Relaxed surfaces of SnPd5Au4 (Cmmm)

Miller indices refer to the conventional cell with roughly a = 4.1 Å, b = 19.4 Å, c = 4.1 Å. A slab's termination, or an adsorbate's site, needn't be the most stable one. Unless it was free, the lattice is the bulk crystal's, which may come from another functional.

A (151) slab (16 Au, 20 Pd and 4 Sn atoms), relaxed in r2SCAN:
40
Lattice="5.805 0 0 -1.4844 12.1276 0 0 0 21.3492" pbc="T T F"
Au 0.001 3.064 7.114
Au 2.913 3.084 7.102
Pd 1.482 0.645 7.204
Pd 4.342 0.621 7.196
Au 1.454 5.581 7.201
Au 4.359 5.57 7.168
Pd 4.347 10.397 7.24
Pd -0.007 8.003 7.264
Pd 2.912 7.995 7.27
Sn 1.439 10.376 7.251
Au 0.014 1.339 9.479
Au 2.918 1.355 9.494
Au 1.46 3.839 9.516
Au 4.364 3.859 9.542
Pd 1.448 8.649 9.518
Sn 4.353 8.674 9.522
Pd -0.011 11.03 9.496
Pd 2.895 11.038 9.497
Pd -0.006 6.275 9.552
Pd 2.921 6.283 9.556
Sn 1.452 6.899 11.827
Pd 4.357 6.923 11.831
Pd 0.006 9.297 11.797
Pd 2.884 9.289 11.793
Au 1.441 11.713 11.807
Au 4.345 11.734 11.834
Au 1.47 2.106 11.871
Au 4.371 2.09 11.855
Pd 0.011 4.542 11.853
Pd 2.91 4.534 11.852
Pd 0.002 2.8 14.145
Pd 1.458 5.175 14.11
Sn 4.366 5.196 14.098
Pd 0.007 7.569 14.085
Pd 2.893 7.578 14.08
Au 4.351 9.992 14.149
Au 1.484 0.381 14.235
Au 4.376 0.361 14.247
Pd 2.948 2.823 14.153
Au 1.446 10.003 14.181

A (151) slab with O added as an adsorbate (32 Au, 1 O, 40 Pd and 8 Sn atoms), relaxed in r2SCAN with the first 40 atoms held:
81
Lattice="11.61 0 0 -1.4844 12.1276 0 0 0 21.3492" pbc="T T F"
Pd 4.342 0.621 5.946
Pd 10.147 0.621 5.946
Au 0.001 3.064 5.864
Au 2.913 3.084 5.852
Au 5.806 3.064 5.864
Au 8.718 3.084 5.852
Au 4.359 5.57 5.918
Au 10.164 5.57 5.918
Pd 1.482 0.645 5.954
Pd 7.287 0.645 5.954
Au 1.454 5.581 5.951
Au 7.259 5.581 5.951
Pd -0.007 8.003 6.014
Pd 2.912 7.995 6.02
Pd 5.798 8.003 6.014
Pd 8.717 7.995 6.02
Sn 1.439 10.376 6.001
Pd 4.347 10.397 5.99
Sn 7.244 10.376 6.001
Pd 10.152 10.397 5.99
Au 0.014 1.339 8.229
Au 5.819 1.339 8.229
Au 2.918 1.355 8.244
Au 8.723 1.355 8.244
Pd -0.011 11.03 8.246
Pd 2.895 11.038 8.247
Pd 5.794 11.03 8.246
Pd 8.7 11.038 8.247
Au 1.46 3.839 8.266
Au 7.265 3.839 8.266
Au 4.364 3.859 8.292
Au 10.169 3.859 8.292
Pd -0.006 6.275 8.302
Pd 2.921 6.283 8.306
Pd 5.799 6.275 8.302
Pd 8.726 6.283 8.306
Pd 1.448 8.649 8.268
Pd 7.253 8.649 8.268
Sn 4.353 8.674 8.272
Sn 10.158 8.674 8.272
Pd 0.011 9.297 10.537
Pd 2.898 9.28 10.535
Pd 8.69 9.308 10.535
Au 1.473 2.12 10.628
Au 4.385 2.082 10.588
Au 7.29 2.097 10.61
Au 10.214 2.1 10.622
Pd 5.806 4.527 10.595
Pd 8.711 4.523 10.594
Pd 2.901 4.553 10.628
Sn 1.448 6.893 10.565
Pd 4.375 6.917 10.573
Sn 7.254 6.898 10.572
Pd 10.134 6.931 10.577
Pd 5.821 9.296 10.55
Au 1.458 11.71 10.552
Au 4.357 11.727 10.579
Au 7.252 11.723 10.554
Au 10.163 11.736 10.577
Pd -0.005 4.573 10.685
Pd 0.034 7.544 12.791
Pd 2.917 7.554 12.801
Pd 5.802 7.584 12.835
Pd 8.659 7.629 12.833
Pd 3.034 2.773 12.894
Pd 5.845 2.771 12.883
Pd 8.79 2.813 12.877
Sn 4.402 5.18 12.862
Pd 7.227 5.182 12.854
Sn 9.985 5.286 12.909
Au 1.476 9.97 12.929
Au 4.357 9.983 12.902
Au 7.247 10.023 12.937
Au 10.175 9.967 12.889
Au 1.53 0.304 12.96
Au 4.415 0.333 12.995
Au 10.207 0.334 12.982
Au 7.31 0.372 12.991
Pd 0.147 2.667 13.018
Pd 1.578 5.16 12.963
O -0.086 4.482 13.991

A (151) slab with O added as an adsorbate (32 Au, 1 O, 40 Pd and 8 Sn atoms), relaxed in r2SCAN with the first 40 atoms held:
81
Lattice="11.61 0 0 -1.4844 12.1276 0 0 0 21.3492" pbc="T T F"
Pd 4.342 0.621 5.946
Pd 10.147 0.621 5.946
Au 0.001 3.064 5.864
Au 2.913 3.084 5.852
Au 5.806 3.064 5.864
Au 8.718 3.084 5.852
Au 4.359 5.57 5.918
Au 10.164 5.57 5.918
Pd 1.482 0.645 5.954
Pd 7.287 0.645 5.954
Au 1.454 5.581 5.951
Au 7.259 5.581 5.951
Pd -0.007 8.003 6.014
Pd 2.912 7.995 6.02
Pd 5.798 8.003 6.014
Pd 8.717 7.995 6.02
Sn 1.439 10.376 6.001
Pd 4.347 10.397 5.99
Sn 7.244 10.376 6.001
Pd 10.152 10.397 5.99
Au 0.014 1.339 8.229
Au 5.819 1.339 8.229
Au 2.918 1.355 8.244
Au 8.723 1.355 8.244
Pd -0.011 11.03 8.246
Pd 2.895 11.038 8.247
Pd 5.794 11.03 8.246
Pd 8.7 11.038 8.247
Au 1.46 3.839 8.266
Au 7.265 3.839 8.266
Au 4.364 3.859 8.292
Au 10.169 3.859 8.292
Pd -0.006 6.275 8.302
Pd 2.921 6.283 8.306
Pd 5.799 6.275 8.302
Pd 8.726 6.283 8.306
Pd 1.448 8.649 8.268
Pd 7.253 8.649 8.268
Sn 4.353 8.674 8.272
Sn 10.158 8.674 8.272
Pd 0.006 9.28 10.546
Pd 2.878 9.315 10.537
Pd 5.822 9.315 10.537
Pd 8.693 9.267 10.544
Au 7.264 11.708 10.548
Au 1.473 2.102 10.629
Au 4.371 2.085 10.626
Au 7.274 2.105 10.628
Au 10.182 2.081 10.596
Pd 0.018 4.532 10.599
Pd 2.938 4.532 10.646
Pd 8.711 4.522 10.598
Sn 1.46 6.887 10.576
Sn 7.259 6.881 10.574
Pd 10.166 6.903 10.58
Pd 4.358 6.964 10.565
Au 1.427 11.713 10.55
Au 4.352 11.739 10.575
Au 10.145 11.717 10.576
Pd 5.784 4.543 10.653
Pd 0.008 7.549 12.829
Pd 2.868 7.628 12.83
Pd 5.857 7.618 12.832
Pd 8.711 7.551 12.827
Pd -0.011 2.788 12.89
Pd 8.777 2.803 12.896
Pd 1.463 5.156 12.86
Pd 7.273 5.151 12.861
Sn 10.175 5.178 12.855
Sn 4.363 5.392 12.87
Au 1.425 9.996 12.934
Au 4.366 9.995 12.894
Au 7.282 9.997 12.939
Au 10.154 9.96 12.906
Au 1.439 0.33 12.978
Au 4.367 0.297 12.969
Au 7.345 0.332 12.959
Au 10.199 0.347 13.013
Pd 2.855 2.721 12.958
Pd 5.902 2.688 12.952
O 4.388 3.686 13.966

A (151) slab with O2H added as an adsorbate (32 Au, 1 H, 2 O, 40 Pd and 8 Sn atoms), relaxed in r2SCAN with the first 40 atoms held:
83
Lattice="11.61 0 0 -1.4844 12.1276 0 0 0 21.3492" pbc="T T F"
Pd 4.342 0.621 5.946
Pd 10.147 0.621 5.946
Au 0.001 3.064 5.864
Au 2.913 3.084 5.852
Au 5.806 3.064 5.864
Au 8.718 3.084 5.852
Au 4.359 5.57 5.918
Au 10.164 5.57 5.918
Pd 1.482 0.645 5.954
Pd 7.287 0.645 5.954
Au 1.454 5.581 5.951
Au 7.259 5.581 5.951
Pd -0.007 8.003 6.014
Pd 2.912 7.995 6.02
Pd 5.798 8.003 6.014
Pd 8.717 7.995 6.02
Sn 1.439 10.376 6.001
Pd 4.347 10.397 5.99
Sn 7.244 10.376 6.001
Pd 10.152 10.397 5.99
Au 0.014 1.339 8.229
Au 5.819 1.339 8.229
Au 2.918 1.355 8.244
Au 8.723 1.355 8.244
Pd -0.011 11.03 8.246
Pd 2.895 11.038 8.247
Pd 5.794 11.03 8.246
Pd 8.7 11.038 8.247
Au 1.46 3.839 8.266
Au 7.265 3.839 8.266
Au 4.364 3.859 8.292
Au 10.169 3.859 8.292
Pd -0.006 6.275 8.302
Pd 2.921 6.283 8.306
Pd 5.799 6.275 8.302
Pd 8.726 6.283 8.306
Pd 1.448 8.649 8.268
Pd 7.253 8.649 8.268
Sn 4.353 8.674 8.272
Sn 10.158 8.674 8.272
Pd 2.897 9.291 10.544
Pd 5.815 9.294 10.545
Pd 8.699 9.29 10.541
Au 1.442 11.714 10.549
Au 1.466 2.11 10.621
Au 4.371 2.089 10.599
Au 7.278 2.098 10.615
Au 10.187 2.1 10.608
Pd 2.898 4.531 10.618
Pd 5.816 4.535 10.589
Pd 8.712 4.531 10.582
Pd 0.03 4.565 10.629
Sn 1.467 6.908 10.585
Pd 4.346 6.92 10.6
Sn 7.257 6.902 10.574
Pd 10.167 6.931 10.581
Pd 0.018 9.276 10.566
Au 4.349 11.735 10.579
Au 7.256 11.714 10.556
Au 10.161 11.73 10.583
Sn 4.416 5.185 12.845
Pd 7.26 5.166 12.846
Sn 10.1 5.171 12.824
Pd 5.839 7.581 12.832
Pd 8.698 7.579 12.825
Pd 0.014 2.844 12.897
Pd 2.964 2.809 12.893
Pd 5.818 2.787 12.889
Pd 8.743 2.802 12.895
Pd 1.593 5.217 12.929
Pd 0.021 7.501 12.867
Pd 2.961 7.639 12.864
Au 1.45 10.038 12.919
Au 4.389 10.024 12.9
Au 7.278 10.014 12.934
Au 10.172 9.977 12.895
Au 1.485 0.393 12.988
Au 4.386 0.363 12.995
Au 7.305 0.375 12.988
Au 10.208 0.369 12.993
O 0.927 6.497 14.604
O 2.122 7.219 15.058
H 1.724 8.014 15.443

A (151) slab with O2H added as an adsorbate (32 Au, 1 H, 2 O, 40 Pd and 8 Sn atoms), relaxed in r2SCAN with the first 40 atoms held:
83
Lattice="11.61 0 0 -1.4844 12.1276 0 0 0 21.3492" pbc="T T F"
Pd 4.342 0.621 5.946
Pd 10.147 0.621 5.946
Au 0.001 3.064 5.864
Au 2.913 3.084 5.852
Au 5.806 3.064 5.864
Au 8.718 3.084 5.852
Au 4.359 5.57 5.918
Au 10.164 5.57 5.918
Pd 1.482 0.645 5.954
Pd 7.287 0.645 5.954
Au 1.454 5.581 5.951
Au 7.259 5.581 5.951
Pd -0.007 8.003 6.014
Pd 2.912 7.995 6.02
Pd 5.798 8.003 6.014
Pd 8.717 7.995 6.02
Sn 1.439 10.376 6.001
Pd 4.347 10.397 5.99
Sn 7.244 10.376 6.001
Pd 10.152 10.397 5.99
Au 0.014 1.339 8.229
Au 5.819 1.339 8.229
Au 2.918 1.355 8.244
Au 8.723 1.355 8.244
Pd -0.011 11.03 8.246
Pd 2.895 11.038 8.247
Pd 5.794 11.03 8.246
Pd 8.7 11.038 8.247
Au 1.46 3.839 8.266
Au 7.265 3.839 8.266
Au 4.364 3.859 8.292
Au 10.169 3.859 8.292
Pd -0.006 6.275 8.302
Pd 2.921 6.283 8.306
Pd 5.799 6.275 8.302
Pd 8.726 6.283 8.306
Pd 1.448 8.649 8.268
Pd 7.253 8.649 8.268
Sn 4.353 8.674 8.272
Sn 10.158 8.674 8.272
Pd -0.003 9.297 10.541
Pd 5.801 9.294 10.536
Pd 8.687 9.281 10.543
Au 1.47 2.11 10.615
Au 4.367 2.096 10.605
Au 7.277 2.083 10.617
Au 10.17 2.077 10.595
Pd 0.012 4.539 10.613
Pd 5.833 4.523 10.578
Pd 8.721 4.519 10.596
Sn 1.446 6.896 10.586
Pd 4.365 6.9 10.594
Sn 7.257 6.894 10.569
Pd 10.159 6.911 10.58
Pd 2.874 9.269 10.557
Au 1.439 11.714 10.554
Au 4.333 11.728 10.581
Au 7.243 11.699 10.556
Au 10.151 11.734 10.585
Pd 2.902 4.563 10.663
Pd 7.256 5.157 12.85
Pd -0.032 7.593 12.828
Pd 2.844 7.601 12.82
Pd 5.822 7.563 12.807
Pd 8.69 7.568 12.827
Pd -0.032 2.716 12.885
Pd 2.939 2.822 12.895
Pd 5.816 2.764 12.9
Pd 8.744 2.803 12.897
Pd 1.272 5.125 12.909
Sn 4.459 5.137 12.886
Sn 10.126 5.183 12.851
Au 1.424 10.022 12.925
Au 4.351 9.987 12.889
Au 7.24 9.99 12.939
Au 10.134 9.995 12.9
Au 10.157 0.329 13.001
Au 1.479 0.369 12.996
Au 4.369 0.354 13.002
Au 7.277 0.358 12.988
O 3.472 6.137 14.576
O 2.199 5.505 14.969
H 2.501 4.7 15.417

A (151) slab with O2H added as an adsorbate (32 Au, 1 H, 2 O, 40 Pd and 8 Sn atoms), relaxed in r2SCAN with the first 40 atoms held:
83
Lattice="11.61 0 0 -1.4844 12.1276 0 0 0 21.3492" pbc="T T F"
Pd 4.342 0.621 5.946
Pd 10.147 0.621 5.946
Au 0.001 3.064 5.864
Au 2.913 3.084 5.852
Au 5.806 3.064 5.864
Au 8.718 3.084 5.852
Au 4.359 5.57 5.918
Au 10.164 5.57 5.918
Pd 1.482 0.645 5.954
Pd 7.287 0.645 5.954
Au 1.454 5.581 5.951
Au 7.259 5.581 5.951
Pd -0.007 8.003 6.014
Pd 2.912 7.995 6.02
Pd 5.798 8.003 6.014
Pd 8.717 7.995 6.02
Sn 1.439 10.376 6.001
Pd 4.347 10.397 5.99
Sn 7.244 10.376 6.001
Pd 10.152 10.397 5.99
Au 0.014 1.339 8.229
Au 5.819 1.339 8.229
Au 2.918 1.355 8.244
Au 8.723 1.355 8.244
Pd -0.011 11.03 8.246
Pd 2.895 11.038 8.247
Pd 5.794 11.03 8.246
Pd 8.7 11.038 8.247
Au 1.46 3.839 8.266
Au 7.265 3.839 8.266
Au 4.364 3.859 8.292
Au 10.169 3.859 8.292
Pd -0.006 6.275 8.302
Pd 2.921 6.283 8.306
Pd 5.799 6.275 8.302
Pd 8.726 6.283 8.306
Pd 1.448 8.649 8.268
Pd 7.253 8.649 8.268
Sn 4.353 8.674 8.272
Sn 10.158 8.674 8.272
Pd 0.008 9.294 10.544
Pd 2.89 9.277 10.538
Pd 5.812 9.292 10.544
Pd 8.688 9.287 10.54
Au 1.453 11.708 10.548
Au 1.474 2.107 10.623
Au 4.35 2.096 10.643
Au 7.278 2.091 10.615
Au 10.205 2.099 10.646
Pd 0.005 4.535 10.597
Pd 2.916 4.53 10.604
Pd 5.82 4.525 10.594
Pd 8.713 4.522 10.594
Sn 1.452 6.884 10.59
Pd 4.365 6.914 10.58
Sn 7.255 6.895 10.569
Pd 10.159 6.921 10.578
Au 4.347 11.731 10.58
Au 7.245 11.714 10.555
Au 10.145 11.73 10.574
Pd 1.438 5.225 12.844
Sn 4.401 5.192 12.831
Sn 10.137 5.207 12.821
Pd -0.014 7.585 12.834
Pd 2.916 7.577 12.83
Pd 5.82 7.568 12.833
Pd 8.685 7.58 12.823
Au 1.498 0.284 12.933
Pd 5.826 2.794 12.889
Pd 8.752 2.824 12.897
Pd 7.264 5.179 12.851
Au 1.467 9.976 12.927
Au 4.363 9.983 12.901
Au 7.244 10 12.935
Au 10.138 9.974 12.897
Au 4.404 0.33 13.003
Au 10.167 0.338 12.997
Au 7.292 0.374 12.995
Pd 0.021 2.763 12.964
Pd 2.965 2.789 12.958
O 1.479 2.95 14.551
O 1.547 4.323 15.079
H 0.743 4.351 15.618
